Relaxed surfaces of SMg (P4/m)

Miller indices refer to the conventional cell with roughly a = 8.2 Å, c = 20.8 Å. A slab's termination, or an adsorbate's site, needn't be the most stable one. Unless it was free, the lattice is the bulk crystal's, which may come from another functional.

A (001) slab (39 Mg and 39 S atoms), relaxed in r2SCAN with the first 39 atoms held:
78
Lattice="8.2041 0 0 0 8.2041 0 0 0 32.9592" pbc="T T F"
S 5.725 0.83 12.341
S 0.83 2.479 12.341
S 7.374 5.725 12.341
S 2.479 7.374 12.341
Mg 0 0 12.472
Mg 3.27 1.617 12.535
Mg 6.588 3.27 12.535
S 4.102 4.102 12.492
Mg 1.617 4.934 12.535
Mg 4.934 6.588 12.535
S 0 0 14.93
S 3.281 1.633 15.045
S 6.571 3.281 15.045
S 1.633 4.923 15.045
S 4.923 6.571 15.045
Mg 5.804 0.805 15.236
Mg 0.805 2.4 15.236
Mg 4.102 4.102 15.194
Mg 7.399 5.804 15.236
Mg 2.4 7.399 15.236
S 5.651 0.878 17.733
Mg 3.24 1.601 17.733
S 0.878 2.553 17.733
Mg 6.603 3.24 17.733
S 4.102 4.102 17.733
Mg 1.601 4.964 17.733
S 7.326 5.651 17.733
Mg 4.964 6.603 17.733
S 2.553 7.326 17.733
Mg 5.804 0.805 20.231
Mg 0.805 2.4 20.231
Mg 7.399 5.804 20.231
Mg 2.4 7.399 20.231
Mg 4.102 4.102 20.273
S 3.281 1.633 20.422
S 6.571 3.281 20.422
S 1.633 4.923 20.422
S 4.923 6.571 20.422
S 0 0 20.536
S 5.718 0.977 6.894
S 0.977 2.486 6.894
S 7.227 5.718 6.894
S 2.486 7.227 6.894
Mg 0 0 7.184
Mg 3.216 1.398 7.253
Mg 6.806 3.216 7.253
Mg 1.398 4.988 7.253
Mg 4.988 6.806 7.253
S 0 0 9.639
S 3.3 1.664 9.672
S 6.54 3.3 9.672
S 1.664 4.904 9.672
S 4.904 6.54 9.672
Mg 5.743 0.845 9.862
Mg 0.845 2.461 9.862
Mg 7.359 5.743 9.862
Mg 2.461 7.359 9.862
Mg 4.102 4.102 10.063
S 4.102 4.102 22.947
S 5.73 0.827 22.963
Mg 3.277 1.637 23.033
S 0.827 2.474 22.963
Mg 6.567 3.277 23.033
Mg 1.637 4.927 23.033
S 7.377 5.73 22.963
Mg 4.927 6.567 23.033
S 2.474 7.377 22.963
Mg 0 0 23.05
Mg 4.102 4.102 25.45
Mg 5.74 0.82 25.459
Mg 0.82 2.464 25.459
Mg 7.384 5.74 25.459
Mg 2.464 7.384 25.459
S 0 0 25.67
S 3.279 1.643 25.669
S 6.561 3.279 25.669
S 1.643 4.925 25.669
S 4.925 6.561 25.669

A (110) slab (78 Mg and 78 S atoms), relaxed in r2SCAN:
156
Lattice="11.6023 0 0 0 21.1464 0 0 0 25.187" pbc="T T F"
S 3.981 0 6.785
S 4.411 5.619 7.203
S 4.682 10.573 7.202
S 4.411 15.528 7.203
S 10.227 2.577 7.3
S 10.345 8.186 7.326
Mg 9.985 10.573 7.275
S 10.345 12.96 7.326
S 10.227 18.569 7.3
Mg 10.125 0 7.617
Mg 10.188 4.975 7.616
Mg 4.369 8.006 7.583
Mg 4.369 13.14 7.583
Mg 10.188 16.172 7.616
Mg 4.482 2.067 7.783
Mg 4.482 19.079 7.783
Mg 2.66 10.573 8.489
Mg 2.327 0 8.633
S 7.968 0 8.59
S 2.303 2.688 8.593
Mg 2.494 5.2 8.605
S 8.094 5.443 8.569
S 2.151 8.206 8.583
S 2.151 12.941 8.583
S 8.094 15.703 8.569
Mg 2.494 15.946 8.605
S 2.303 18.458 8.593
Mg 8.163 2.488 8.713
Mg 8.263 7.968 8.667
S 8.077 10.573 8.692
Mg 8.263 13.179 8.667
Mg 8.163 18.658 8.713
Mg 5.688 5.358 9.336
Mg 5.688 15.788 9.336
S 0.09 5.269 9.503
Mg 11.519 7.731 9.509
Mg 5.748 10.573 9.512
Mg 11.519 13.416 9.509
S 0.09 15.877 9.503
S 0.015 0 9.563
Mg 11.562 2.577 9.562
S 5.84 2.862 9.582
S 5.84 18.285 9.582
Mg 11.562 18.57 9.562
S 5.817 8.001 9.654
S 5.817 13.145 9.654
Mg 3.427 7.942 10.849
Mg 3.427 13.204 10.849
S 3.412 0 10.87
Mg 9.125 0 10.877
Mg 3.475 2.592 10.873
S 9.304 2.701 10.897
Mg 9.177 5.281 10.895
S 3.481 5.385 10.887
S 9.349 8.014 10.901
S 3.442 10.573 10.85
S 9.349 13.133 10.901
S 3.481 15.761 10.887
Mg 9.177 15.866 10.895
S 9.304 18.446 10.897
Mg 3.475 18.554 10.873
Mg 9.031 10.573 10.988
Mg 6.918 2.574 11.971
S 1.142 2.694 12.021
Mg 1.161 5.274 12.023
Mg 6.908 7.894 12.001
S 1.125 8.015 11.952
S 1.125 13.131 11.952
Mg 6.908 13.252 12.001
Mg 1.161 15.872 12.023
S 1.142 18.452 12.021
Mg 6.918 18.573 11.971
Mg 1.179 0 12.073
S 6.934 5.341 12.084
S 6.874 10.573 12.147
S 6.934 15.805 12.084
S 6.956 0 12.18
Mg 1.26 10.573 12.175
S 10.447 0 13.007
Mg 4.541 10.573 13.012
S 10.529 10.573 13.04
Mg 4.622 0 13.114
S 10.469 5.341 13.103
S 10.469 15.805 13.103
Mg 10.486 2.574 13.216
S 4.659 2.694 13.166
Mg 4.64 5.274 13.164
Mg 10.495 7.894 13.186
S 4.676 8.015 13.235
S 4.676 13.131 13.235
Mg 10.495 13.252 13.186
Mg 4.64 15.872 13.164
S 4.659 18.452 13.166
Mg 10.486 18.573 13.216
Mg 8.372 10.573 14.199
S 2.389 0 14.317
Mg 8.278 0 14.31
Mg 2.326 2.592 14.314
S 8.099 2.701 14.29
Mg 8.227 5.281 14.292
S 2.32 5.385 14.3
Mg 2.374 7.942 14.338
S 8.055 8.014 14.286
S 2.359 10.573 14.337
S 8.055 13.133 14.286
Mg 2.374 13.204 14.338
S 2.32 15.761 14.3
Mg 8.227 15.866 14.292
S 8.099 18.446 14.29
Mg 2.326 18.554 14.314
S 11.587 8.001 15.533
S 11.587 13.145 15.533
S 5.786 0 15.624
Mg 5.841 2.577 15.625
S 11.563 2.862 15.605
S 11.563 18.285 15.605
Mg 5.841 18.57 15.625
S 5.712 5.269 15.684
Mg 5.885 7.731 15.678
Mg 0.053 10.573 15.675
Mg 5.885 13.416 15.678
S 5.712 15.877 15.684
Mg 0.113 5.358 15.851
Mg 0.113 15.788 15.851
Mg 9.241 2.488 16.474
Mg 9.14 7.968 16.52
S 9.326 10.573 16.495
Mg 9.14 13.179 16.52
Mg 9.241 18.658 16.474
Mg 3.474 0 16.554
S 9.435 0 16.597
S 3.498 2.688 16.594
Mg 3.307 5.2 16.582
S 9.31 5.443 16.618
S 3.65 8.206 16.604
S 3.65 12.941 16.604
S 9.31 15.703 16.618
Mg 3.307 15.946 16.582
S 3.498 18.458 16.594
Mg 3.141 10.573 16.698
Mg 1.319 2.067 17.404
Mg 1.319 19.079 17.404
Mg 7.278 0 17.57
Mg 7.216 4.975 17.571
Mg 1.432 8.006 17.604
Mg 1.432 13.14 17.604
Mg 7.216 16.172 17.571
S 7.177 2.577 17.887
S 7.059 8.186 17.861
Mg 7.418 10.573 17.912
S 7.059 12.96 17.861
S 7.177 18.569 17.887
S 1.39 5.619 17.984
S 1.119 10.573 17.985
S 1.39 15.528 17.984
S 1.821 0 18.402

A (001) slab (39 Mg and 39 S atoms), relaxed in r2SCAN with the first 39 atoms held:
78
Lattice="8.2041 0 0 0 8.2041 0 0 0 32.969" pbc="T T F"
Mg 0 0 12.421
Mg 3.27 1.617 12.358
Mg 6.588 3.27 12.358
S 4.102 4.102 12.401
Mg 1.617 4.934 12.358
Mg 4.934 6.588 12.358
S 5.725 0.83 12.552
S 0.83 2.479 12.552
S 7.374 5.725 12.552
S 2.479 7.374 12.552
Mg 4.102 4.102 14.812
Mg 5.745 0.832 15.059
Mg 0.832 2.459 15.059
Mg 7.372 5.745 15.059
Mg 2.459 7.372 15.059
S 0 0 15.175
S 3.312 1.694 15.226
S 6.51 3.312 15.226
S 1.694 4.892 15.226
S 4.892 6.51 15.226
Mg 0 0 17.733
S 5.739 0.939 17.733
Mg 3.222 1.4 17.733
S 0.939 2.465 17.733
Mg 6.804 3.222 17.733
Mg 1.4 4.982 17.733
S 7.265 5.739 17.733
Mg 4.982 6.804 17.733
S 2.465 7.265 17.733
S 3.312 1.694 20.24
S 6.51 3.312 20.24
S 1.694 4.892 20.24
S 4.892 6.51 20.24
S 0 0 20.291
Mg 5.745 0.832 20.407
Mg 0.832 2.459 20.407
Mg 7.372 5.745 20.407
Mg 2.459 7.372 20.407
Mg 4.102 4.102 20.654
S 5.606 0.893 7.035
S 0.893 2.598 7.035
S 7.311 5.606 7.035
S 2.598 7.311 7.035
S 4.102 4.102 7.087
Mg 3.199 1.602 7.176
Mg 6.602 3.199 7.176
Mg 1.602 5.005 7.176
Mg 5.005 6.602 7.176
Mg 5.802 0.806 9.487
Mg 0.806 2.403 9.487
Mg 7.398 5.802 9.487
Mg 2.403 7.398 9.487
Mg 4.102 4.102 9.567
S 0 0 9.95
S 3.269 1.63 9.855
S 6.574 3.269 9.855
S 1.63 4.935 9.855
S 4.935 6.574 9.855
S 5.737 0.823 22.94
S 0.823 2.467 22.94
S 7.381 5.737 22.94
S 2.467 7.381 22.94
Mg 0 0 22.981
Mg 3.278 1.628 23.019
Mg 6.576 3.278 23.019
Mg 1.628 4.926 23.019
Mg 4.926 6.576 23.019
S 4.102 4.102 23.054
Mg 5.746 0.821 25.478
Mg 0.821 2.458 25.478
Mg 7.383 5.746 25.478
Mg 2.458 7.383 25.478
S 0 0 25.612
S 3.279 1.635 25.648
S 6.569 3.279 25.648
Mg 4.102 4.102 25.552
S 1.635 4.925 25.648
S 4.925 6.569 25.648

A (100) slab (78 Mg and 78 S atoms), relaxed in r2SCAN with the first 65 atoms held:
156
Lattice="8.2041 0 0 0 21.1464 0 0 0 29.9379" pbc="T T F"
S 2.553 0 12.141
Mg 2.4 2.497 12.067
S 2.479 5.392 12.092
Mg 2.459 7.899 12.094
Mg 2.459 13.247 12.094
S 2.479 15.754 12.092
Mg 2.4 18.649 12.067
S 2.465 10.573 12.201
Mg 4.982 10.573 12.662
Mg 4.964 0 12.863
S 4.923 2.688 12.895
Mg 4.934 5.198 12.879
Mg 4.934 15.949 12.879
S 4.923 18.458 12.895
S 4.892 8.066 12.956
S 4.892 13.08 12.956
Mg 7.399 2.497 13.663
S 7.374 5.392 13.741
Mg 7.372 7.899 13.721
S 7.265 10.573 13.727
Mg 7.372 13.247 13.721
S 7.374 15.754 13.741
Mg 7.399 18.649 13.663
S 7.326 0 13.815
Mg 1.601 0 14.502
S 1.633 2.688 14.543
Mg 1.617 5.198 14.533
Mg 1.4 10.573 14.484
Mg 1.617 15.949 14.533
S 1.633 18.458 14.543
S 1.694 8.066 14.574
S 1.694 13.08 14.574
S 4.102 0 15.364
Mg 4.102 2.54 15.364
S 4.102 5.241 15.364
Mg 4.102 7.652 15.364
Mg 4.102 13.494 15.364
S 4.102 15.905 15.364
Mg 4.102 18.607 15.364
Mg 6.603 0 16.226
S 6.571 2.688 16.185
Mg 6.588 5.198 16.196
S 6.51 8.066 16.154
Mg 6.804 10.573 16.244
S 6.51 13.08 16.154
Mg 6.588 15.949 16.196
S 6.571 18.458 16.185
S 0.878 0 16.913
S 0.83 5.392 16.987
Mg 0.832 7.899 17.007
S 0.939 10.573 17.001
Mg 0.832 13.247 17.007
S 0.83 15.754 16.987
Mg 0.805 2.497 17.066
Mg 0.805 18.649 17.066
S 3.281 2.688 17.833
Mg 3.27 5.198 17.85
S 3.312 8.066 17.772
S 3.312 13.08 17.772
Mg 3.27 15.949 17.85
S 3.281 18.458 17.833
Mg 3.24 0 17.865
Mg 3.222 10.573 18.066
S 5.739 10.573 18.527
S 5.651 0 18.588
S 4.427 0 7.014
S 4.372 4.998 7.057
S 4.372 16.148 7.057
Mg 4.434 2.432 7.409
Mg 4.434 18.714 7.409
Mg 4.494 7.259 7.513
Mg 4.494 13.887 7.513
S 6.638 8.196 7.699
S 6.638 12.951 7.699
S 6.757 2.576 8.048
S 6.757 18.571 8.048
Mg 6.823 10.573 8.145
Mg 6.679 0 8.157
Mg 6.649 4.989 8.179
Mg 6.649 16.157 8.179
S 0.994 0 8.305
S 0.796 5.463 8.724
S 0.796 15.683 8.724
S 0.933 10.573 8.767
Mg 0.693 7.918 8.892
Mg 0.693 13.229 8.892
Mg 0.772 2.274 9.087
Mg 0.772 18.872 9.087
S 3.256 8.043 9.413
S 3.256 13.104 9.413
Mg 3.187 5.148 9.548
Mg 3.187 15.998 9.548
Mg 3.27 0 9.553
S 3.228 2.639 9.554
S 3.228 18.507 9.554
Mg 3.164 10.573 9.8
S 5.668 10.573 10.309
S 5.654 0 10.416
S 5.673 5.431 10.419
S 5.673 15.715 10.419
Mg 5.845 2.483 10.544
Mg 5.73 7.944 10.492
Mg 5.73 13.202 10.492
Mg 5.845 18.664 10.544
S 0.008 2.831 11.303
Mg 0.027 5.313 11.265
S 8.178 8.03 11.257
Mg 0.027 10.573 11.283
S 8.178 13.116 11.257
Mg 0.027 15.833 11.265
S 0.008 18.315 11.303
S 5.715 5.385 18.539
S 5.715 15.762 18.539
Mg 5.77 2.549 18.727
Mg 5.702 7.941 18.734
Mg 5.702 13.205 18.734
Mg 5.77 18.597 18.727
S 0.019 2.809 19.419
S 0.026 7.988 19.413
S 0.026 13.158 19.413
S 0.019 18.338 19.419
Mg 8.146 5.297 19.513
Mg 8.146 15.849 19.513
Mg 8.158 10.573 19.57
S 2.494 5.376 20.382
S 2.462 10.573 20.45
S 2.494 15.771 20.382
S 2.595 0 20.457
Mg 2.414 2.563 20.489
Mg 2.414 18.584 20.489
Mg 2.436 7.932 20.665
Mg 2.436 13.215 20.665
Mg 4.978 5.263 20.922
Mg 4.978 15.884 20.922
Mg 5.026 0 20.975
Mg 4.971 10.573 20.962
S 4.924 2.731 21.101
S 4.92 7.99 21.135
S 4.92 13.157 21.135
S 4.924 18.415 21.101
Mg 7.34 2.477 21.757
Mg 7.375 7.932 21.834
Mg 7.375 13.214 21.834
Mg 7.34 18.67 21.757
S 7.209 5.396 21.936
S 7.214 10.573 21.944
S 7.209 15.75 21.936
Mg 1.192 0 22.441
S 7.01 0 22.392
Mg 1.289 5.153 22.549
Mg 1.289 15.993 22.549
Mg 1.299 10.573 22.684
S 1.39 2.659 22.811
S 1.39 18.488 22.811
S 1.405 7.991 22.929
S 1.405 13.155 22.929

A (101) slab (78 Mg and 78 S atoms), relaxed in r2SCAN with the first 80 atoms held:
156
Lattice="8.2041 0 0 0 22.6821 0 0 0 30.3392" pbc="T T F"
Mg 0 6.89 11.345
S 4.102 18.231 11.345
Mg 5.745 9.684 11.537
S 1.633 21.034 11.553
S 7.374 1.163 11.783
Mg 3.27 12.486 11.782
S 4.892 3.94 12.018
Mg 0.805 15.287 12.028
Mg 6.603 17.919 12.149
S 2.465 6.55 12.221
S 0 9.275 12.27
Mg 4.102 20.599 12.264
S 5.725 12.021 12.445
Mg 1.617 0.695 12.45
Mg 7.372 3.508 12.67
Mg 4.982 6.384 12.65
S 3.281 14.832 12.675
S 0.878 17.671 12.789
Mg 2.459 9.082 13.088
S 6.571 20.441 13.083
S 4.102 0.435 13.241
Mg 0 11.842 13.267
S 1.694 3.355 13.526
Mg 5.804 14.71 13.516
S 7.265 5.998 13.644
Mg 3.24 17.327 13.677
S 4.892 8.615 13.832
Mg 0.805 19.944 13.835
Mg 6.588 0.094 14.001
S 2.479 11.42 13.993
Mg 4.102 2.683 14.113
S 0 14.134 14.156
Mg 1.4 5.725 14.349
S 5.651 17.065 14.351
Mg 7.372 8.494 14.605
S 3.281 19.844 14.62
Mg 4.934 11.317 14.797
S 0.83 22.671 14.809
S 6.51 2.783 15
Mg 2.4 14.128 15.017
S 1.694 8.03 15.34
Mg 5.804 19.367 15.322
S 7.374 10.824 15.531
Mg 3.27 22.178 15.542
Mg 0.832 2.319 15.735
S 4.923 13.65 15.72
Mg 6.804 5.088 15.99
S 2.553 16.43 15.989
Mg 4.102 8.13 16.226
S 0 19.361 16.184
Mg 1.617 10.719 16.339
S 5.725 22.075 16.346
S 3.312 2.198 16.508
Mg 7.399 13.551 16.504
S 0.939 4.814 16.696
Mg 4.964 16.168 16.663
S 6.51 7.458 16.813
Mg 2.4 18.784 16.824
S 4.102 10.377 17.098
Mg 0 21.653 17.073
Mg 5.745 1.73 17.251
S 1.633 13.054 17.256
S 7.326 15.824 17.55
Mg 3.222 4.429 17.689
Mg 0.832 7.305 17.669
S 4.923 18.663 17.664
Mg 6.588 10.117 17.889
S 2.479 21.474 17.894
S 0 1.538 18.069
S 5.739 4.262 18.119
Mg 4.102 12.896 18.075
Mg 1.601 15.575 18.19
S 3.312 6.873 18.321
Mg 7.399 18.207 18.311
S 0.83 9.65 18.557
Mg 4.934 21.008 18.557
Mg 2.459 1.129 18.802
S 6.571 12.46 18.787
Mg 0 3.923 18.994
S 4.102 15.264 18.994
S 1.264 2.955 6.781
S 6.848 5.904 7.143
Mg 2.708 17.3 7.569
S 0.956 15.688 7.844
Mg 7.912 1.627 7.979
Mg 0.774 4.986 7.985
Mg 3.224 2.765 8.111
S 4.904 16.64 8.102
S 2.577 19.462 8.314
S 0.19 22.045 8.32
Mg 7.022 7.827 8.401
S 5.621 2.329 8.473
Mg 7.183 16.68 8.839
S 3.281 5.138 8.866
Mg 1.874 13.846 8.891
Mg 5.858 4.701 9.04
S 1.105 8.092 8.986
S 6.704 10.672 9.01
Mg 4.417 11.053 8.959
Mg 4.893 19.236 9.173
S 4.148 13.382 9.346
Mg 2.383 21.951 9.311
S 7.331 18.8 9.875
Mg 3.188 7.262 9.956
S 4.868 21.566 10.019
Mg 0.768 10.155 10.131
S 2.571 1.663 10.261
Mg 6.56 12.913 10.312
S 8.161 4.616 10.407
Mg 4.413 15.939 10.435
Mg 7.362 21.603 10.449
S 5.683 7.444 10.455
Mg 1.544 18.869 10.524
Mg 5.028 1.419 10.75
S 3.262 10.056 10.728
S 0.838 12.737 10.737
S 6.725 15.341 11.021
Mg 2.436 4.067 11.065
Mg 5.768 6.746 19.274
S 1.479 18.153 19.318
S 4.942 0.756 19.611
Mg 3.176 9.393 19.59
S 7.366 20.757 19.602
Mg 6.66 14.625 19.815
S 2.521 3.369 19.884
S 0.043 6.196 19.932
Mg 0.842 11.892 19.89
Mg 3.791 17.555 19.904
Mg 1.644 20.582 20.027
S 5.633 9.15 20.078
Mg 7.436 0.658 20.208
S 3.336 11.928 20.32
Mg 5.016 3.551 20.383
S 0.874 14.695 20.465
Mg 5.821 11.543 21.028
S 4.056 20.112 20.993
Mg 3.311 14.259 21.166
S 1.5 0.14 21.33
Mg 2.346 6.112 21.299
S 7.1 2.721 21.353
Mg 6.33 19.648 21.448
Mg 3.787 22.441 21.38
S 4.923 5.675 21.473
Mg 1.021 16.815 21.5
Mg 1.182 2.986 21.938
S 2.583 8.483 21.866
S 8.014 11.449 22.019
S 5.627 14.032 22.025
Mg 4.98 8.047 22.228
S 3.3 16.855 22.238
Mg 7.43 5.827 22.355
Mg 0.293 9.186 22.36
S 7.248 17.807 22.495
Mg 5.496 16.194 22.77
S 1.356 4.909 23.196
S 6.94 7.857 23.558

A (001) slab (78 Mg and 78 S atoms), relaxed in r2SCAN:
156
Lattice="8.2041 0 0 0 16.4082 0 0 0 35.4664" pbc="T T F"
S 5.49 9.113 6.826
S 2.714 15.499 6.826
S 0.928 10.781 6.952
S 7.276 13.831 6.952
Mg 3.302 10.069 7.14
Mg 6.576 11.357 7.053
Mg 1.628 13.255 7.053
Mg 4.902 14.543 7.14
S 4.102 12.306 7.155
Mg 5.765 8.882 9.177
Mg 2.439 15.73 9.177
Mg 0.801 10.634 9.388
Mg 7.403 13.979 9.388
Mg 4.102 12.306 9.615
S 0.012 0.086 9.831
S 3.319 1.702 9.826
S 6.585 3.304 9.839
S 1.619 4.9 9.839
S 4.885 6.502 9.826
S 8.192 8.118 9.831
S 3.223 9.742 9.774
S 6.57 11.422 9.767
S 1.634 13.191 9.767
S 4.982 14.871 9.774
Mg 4.102 4.102 9.917
Mg 5.787 0.871 9.99
Mg 0.839 2.459 9.98
Mg 7.365 5.745 9.98
Mg 2.417 7.333 9.99
Mg 6.604 11.453 12.237
Mg 1.6 13.159 12.237
Mg 3.275 1.578 12.341
Mg 4.929 6.627 12.341
Mg 8.151 8.275 12.335
Mg 3.279 9.845 12.288
S 4.102 12.306 12.333
Mg 4.926 14.767 12.288
Mg 0.053 16.338 12.335
Mg 6.578 3.283 12.39
Mg 1.626 4.921 12.39
S 4.102 4.102 12.464
S 0.836 10.681 12.529
S 7.368 13.931 12.529
S 5.756 0.825 12.559
S 0.828 2.465 12.571
S 7.376 5.739 12.571
S 2.448 7.379 12.559
S 5.712 9.033 12.58
S 2.492 15.579 12.58
Mg 4.102 12.306 14.767
Mg 4.102 4.102 14.865
Mg 0.825 10.669 15.03
Mg 7.379 13.943 15.03
Mg 5.755 0.814 15.087
Mg 0.838 2.441 15.098
Mg 7.366 5.763 15.098
Mg 2.449 7.39 15.087
Mg 5.746 9.052 15.059
Mg 2.458 15.56 15.059
S 0 -0.001 15.177
S 3.323 1.699 15.234
S 6.522 3.31 15.216
S 1.682 4.894 15.216
S 4.881 6.505 15.234
S 0 8.205 15.177
S 3.305 9.897 15.218
S 6.504 11.525 15.229
S 1.701 13.087 15.229
S 4.899 14.715 15.218
Mg 0 0 17.733
S 5.738 0.94 17.735
Mg 3.223 1.403 17.746
S 0.938 2.465 17.733
Mg 6.803 3.225 17.744
Mg 1.401 4.979 17.744
S 7.266 5.739 17.733
Mg 4.982 6.801 17.746
S 2.466 7.264 17.735
Mg 0 8.204 17.733
S 5.738 9.144 17.732
Mg 3.223 9.607 17.721
S 0.938 10.669 17.734
Mg 6.803 11.43 17.722
Mg 1.401 13.183 17.722
S 7.266 13.943 17.734
Mg 4.982 15.005 17.721
S 2.466 15.468 17.732
S 3.305 1.693 20.248
S 6.504 3.321 20.238
S 1.701 4.883 20.238
S 4.899 6.511 20.248
S 3.323 9.903 20.232
S 4.881 14.709 20.232
S 0 0.001 20.289
S 0 8.203 20.289
S 6.522 11.515 20.251
S 1.682 13.098 20.251
Mg 5.746 0.848 20.407
Mg 0.825 2.465 20.437
Mg 7.379 5.739 20.437
Mg 2.458 7.356 20.407
Mg 5.755 9.019 20.38
Mg 0.838 10.645 20.368
Mg 7.366 13.967 20.368
Mg 2.449 15.594 20.38
Mg 4.102 12.306 20.601
Mg 4.102 4.102 20.7
S 5.712 0.829 22.887
S 0.836 2.477 22.937
S 7.368 5.727 22.937
S 2.492 7.375 22.887
S 5.756 9.03 22.908
S 0.828 10.669 22.896
S 7.376 13.943 22.896
S 2.448 15.583 22.908
S 4.102 12.306 23.003
Mg 8.151 0.071 23.131
S 4.102 4.102 23.133
Mg 0.053 8.134 23.131
Mg 3.275 9.782 23.126
Mg 6.578 11.487 23.076
Mg 1.626 13.125 23.076
Mg 4.929 14.831 23.126
Mg 3.279 1.641 23.179
Mg 6.604 3.249 23.23
Mg 1.6 4.955 23.23
Mg 4.926 6.563 23.179
Mg 5.787 9.075 25.477
Mg 0.839 10.663 25.486
Mg 4.102 12.306 25.549
Mg 7.365 13.949 25.486
Mg 2.417 15.537 25.477
S 0.012 8.29 25.636
S 3.319 9.906 25.641
S 6.585 11.508 25.627
S 1.619 13.104 25.627
S 4.885 14.706 25.641
S 8.192 16.322 25.636
S 3.223 1.538 25.692
S 6.57 3.218 25.7
S 1.634 4.987 25.7
S 4.982 6.666 25.692
Mg 4.102 4.102 25.851
Mg 0.801 2.43 26.078
Mg 7.403 5.775 26.078
Mg 5.765 0.678 26.289
Mg 2.439 7.526 26.289
Mg 3.302 1.865 28.327
S 4.102 4.102 28.311
Mg 4.902 6.339 28.327
Mg 6.576 3.153 28.414
Mg 1.628 5.051 28.414
S 0.928 2.577 28.514
S 7.276 5.627 28.514
S 5.49 0.909 28.64
S 2.714 7.295 28.64
